Relaxed crystal structures

Li2BaSrN2 (P-4m2), relaxed in r2SCAN:
{"group": "P-4m2", "cell": {"a": 3.962, "c": 7.36}, "sites": [["Sr", "1a", 0, 0, 0], ["Ba", "1d", 0, 0, 0.5], ["Li", "2f", 0.5, 0.5, 0.228], ["N", "2g", 0, 0.5, 0.2346]]}

SrSn2N2 (P-3m1), relaxed in r2SCAN:
{"group": "P-3m1", "cell": {"a": 3.441, "c": 9.592}, "sites": [["Sr", "1a", 0, 0, 0], ["N", "2d", "1/3", "2/3", 0.1763], ["Sn", "2d", "1/3", "2/3", 0.6972]]}

Sr2CdN2 (I4/mmm), relaxed in r2SCAN:
{"group": "I4/mmm", "cell": {"a": 3.855, "c": 13.673}, "sites": [["Sr", "4e", 0, 0, 0.3352], ["Cd", "2a", 0, 0, 0], ["N", "4e", 0, 0, 0.1499]]}

SrSnN2 (I-4m2), relaxed in r2SCAN:
{"group": "I-4m2", "cell": {"a": 3.265, "c": 11.653}, "sites": [["Sr", "2a", 0, 0, 0], ["Sn", "2c", 0, 0.5, 0.25], ["N", "4e", 0, 0, 0.3643]]}

NaSrN (P4/nmm), relaxed in r2SCAN:
{"group": "P4/nmm", "origin": 2, "cell": {"a": 3.932, "c": 6.623}, "sites": [["Na", "2a", 0.75, 0.25, 0], ["Sr", "2c", 0.25, 0.25, 0.6442], ["N", "2c", 0.25, 0.25, 0.2589]]}
